Relaxed structures from a DFT study of a single Mo adatom on Nb(110)

They can include metastable forms and reference structures, such as a clean host or a free molecule. Learned potentials proposed many of the starting structures, and made any amorphous part.

A clean slab (Nb64), relaxed in r2SCAN+rVV10 with the first 32 atoms held:
64
Lattice="11.4097 0 0 -3.8032 10.7572 0 0 0 22.5" pbc="T T F"
Nb 0 0 2
Nb 2.852 0 2
Nb 5.705 0 2
Nb 8.557 0 2
Nb -0.951 2.689 2
Nb 1.902 2.689 2
Nb 4.754 2.689 2
Nb 7.606 2.689 2
Nb -1.902 5.379 2
Nb 0.951 5.379 2
Nb 3.803 5.379 2
Nb 6.656 5.379 2
Nb -2.852 8.068 2
Nb 0 8.068 2
Nb 2.852 8.068 2
Nb 5.705 8.068 2
Nb 0.951 1.345 4.329
Nb 3.803 1.345 4.329
Nb 6.656 1.345 4.329
Nb 9.508 1.345 4.329
Nb 0 4.034 4.329
Nb 2.852 4.034 4.329
Nb 5.705 4.034 4.329
Nb 8.557 4.034 4.329
Nb -0.951 6.723 4.329
Nb 1.902 6.723 4.329
Nb 4.754 6.723 4.329
Nb 7.606 6.723 4.329
Nb -1.902 9.412 4.329
Nb 0.951 9.412 4.329
Nb 3.803 9.412 4.329
Nb 6.656 9.412 4.329
Nb 0 0 6.661
Nb 2.852 0 6.661
Nb 5.705 0 6.661
Nb 8.557 0 6.661
Nb -0.951 2.689 6.661
Nb 1.902 2.689 6.661
Nb 4.754 2.689 6.661
Nb 7.606 2.689 6.661
Nb -1.902 5.379 6.661
Nb 0.951 5.379 6.661
Nb 3.803 5.379 6.661
Nb 6.656 5.379 6.661
Nb -2.852 8.068 6.661
Nb 0 8.068 6.661
Nb 2.852 8.068 6.661
Nb 5.705 8.068 6.661
Nb 0.951 1.345 8.895
Nb 3.803 1.345 8.895
Nb 6.656 1.345 8.895
Nb 9.508 1.345 8.895
Nb 0 4.034 8.895
Nb 2.852 4.034 8.895
Nb 5.705 4.034 8.895
Nb 8.557 4.034 8.895
Nb -0.951 6.723 8.895
Nb 1.902 6.723 8.895
Nb 4.754 6.723 8.895
Nb 7.606 6.723 8.895
Nb -1.902 9.412 8.895
Nb 0.951 9.412 8.895
Nb 3.803 9.412 8.895
Nb 6.656 9.412 8.895

A clean slab (Nb64), relaxed in PBEsol with the first 32 atoms held:
64
Lattice="11.3325 0 0 -3.7775 10.6844 0 0 0 22.3477" pbc="T T F"
Nb 0 0 1.986
Nb 2.833 0 1.986
Nb 5.666 0 1.986
Nb 8.499 0 1.986
Nb -0.944 2.671 1.986
Nb 1.889 2.671 1.986
Nb 4.722 2.671 1.986
Nb 7.555 2.671 1.986
Nb -1.889 5.342 1.986
Nb 0.944 5.342 1.986
Nb 3.778 5.342 1.986
Nb 6.611 5.342 1.986
Nb -2.833 8.013 1.986
Nb 0 8.013 1.986
Nb 2.833 8.013 1.986
Nb 5.666 8.013 1.986
Nb 0.944 1.336 4.3
Nb 3.777 1.336 4.3
Nb 6.611 1.336 4.3
Nb 9.444 1.336 4.3
Nb 0 4.007 4.3
Nb 2.833 4.007 4.3
Nb 5.666 4.007 4.3
Nb 8.499 4.007 4.3
Nb -0.944 6.678 4.3
Nb 1.889 6.678 4.3
Nb 4.722 6.678 4.3
Nb 7.555 6.678 4.3
Nb -1.889 9.349 4.3
Nb 0.944 9.349 4.3
Nb 3.777 9.349 4.3
Nb 6.611 9.349 4.3
Nb 0 0 6.624
Nb 2.833 0 6.624
Nb 5.666 0 6.624
Nb 8.499 0 6.624
Nb -0.944 2.671 6.624
Nb 1.889 2.671 6.624
Nb 4.722 2.671 6.624
Nb 7.555 2.671 6.624
Nb -1.889 5.342 6.624
Nb 0.944 5.342 6.624
Nb 3.778 5.342 6.624
Nb 6.611 5.342 6.624
Nb -2.833 8.013 6.624
Nb 0 8.013 6.624
Nb 2.833 8.013 6.624
Nb 5.666 8.013 6.624
Nb 0.944 1.336 8.845
Nb 3.777 1.336 8.845
Nb 6.611 1.336 8.845
Nb 9.444 1.336 8.845
Nb 0 4.007 8.845
Nb 2.833 4.007 8.845
Nb 5.666 4.007 8.845
Nb 8.499 4.007 8.845
Nb -0.944 6.678 8.845
Nb 1.889 6.678 8.845
Nb 4.722 6.678 8.845
Nb 7.555 6.678 8.845
Nb -1.889 9.349 8.845
Nb 0.944 9.349 8.845
Nb 3.777 9.349 8.845
Nb 6.611 9.349 8.845

A clean slab (Nb64), relaxed in RPBE with the first 32 atoms held:
64
Lattice="11.5324 0 0 -3.8441 10.8728 0 0 0 22.7419" pbc="T T F"
Nb 0 0 2.022
Nb 2.883 0 2.022
Nb 5.766 0 2.022
Nb 8.649 0 2.022
Nb -0.961 2.718 2.022
Nb 1.922 2.718 2.022
Nb 4.805 2.718 2.022
Nb 7.688 2.718 2.022
Nb -1.922 5.436 2.022
Nb 0.961 5.436 2.022
Nb 3.844 5.436 2.022
Nb 6.727 5.436 2.022
Nb -2.883 8.155 2.022
Nb 0 8.155 2.022
Nb 2.883 8.155 2.022
Nb 5.766 8.155 2.022
Nb 0.961 1.359 4.375
Nb 3.844 1.359 4.375
Nb 6.727 1.359 4.375
Nb 9.61 1.359 4.375
Nb 0 4.077 4.375
Nb 2.883 4.077 4.375
Nb 5.766 4.077 4.375
Nb 8.649 4.077 4.375
Nb -0.961 6.795 4.375
Nb 1.922 6.795 4.375
Nb 4.805 6.795 4.375
Nb 7.688 6.795 4.375
Nb -1.922 9.514 4.375
Nb 0.961 9.514 4.375
Nb 3.844 9.514 4.375
Nb 6.727 9.514 4.375
Nb 0 0 6.736
Nb 2.883 0 6.736
Nb 5.766 0 6.736
Nb 8.649 0 6.736
Nb -0.961 2.718 6.736
Nb 1.922 2.718 6.736
Nb 4.805 2.718 6.736
Nb 7.688 2.718 6.736
Nb -1.922 5.436 6.736
Nb 0.961 5.436 6.736
Nb 3.844 5.436 6.736
Nb 6.727 5.436 6.736
Nb -2.883 8.155 6.736
Nb 0 8.155 6.736
Nb 2.883 8.155 6.736
Nb 5.766 8.155 6.736
Nb 0.961 1.359 8.982
Nb 3.844 1.359 8.982
Nb 6.727 1.359 8.982
Nb 9.61 1.359 8.982
Nb 0 4.077 8.982
Nb 2.883 4.077 8.982
Nb 5.766 4.077 8.982
Nb 8.649 4.077 8.982
Nb -0.961 6.795 8.982
Nb 1.922 6.795 8.982
Nb 4.805 6.795 8.982
Nb 7.688 6.795 8.982
Nb -1.922 9.514 8.982
Nb 0.961 9.514 8.982
Nb 3.844 9.514 8.982
Nb 6.727 9.514 8.982
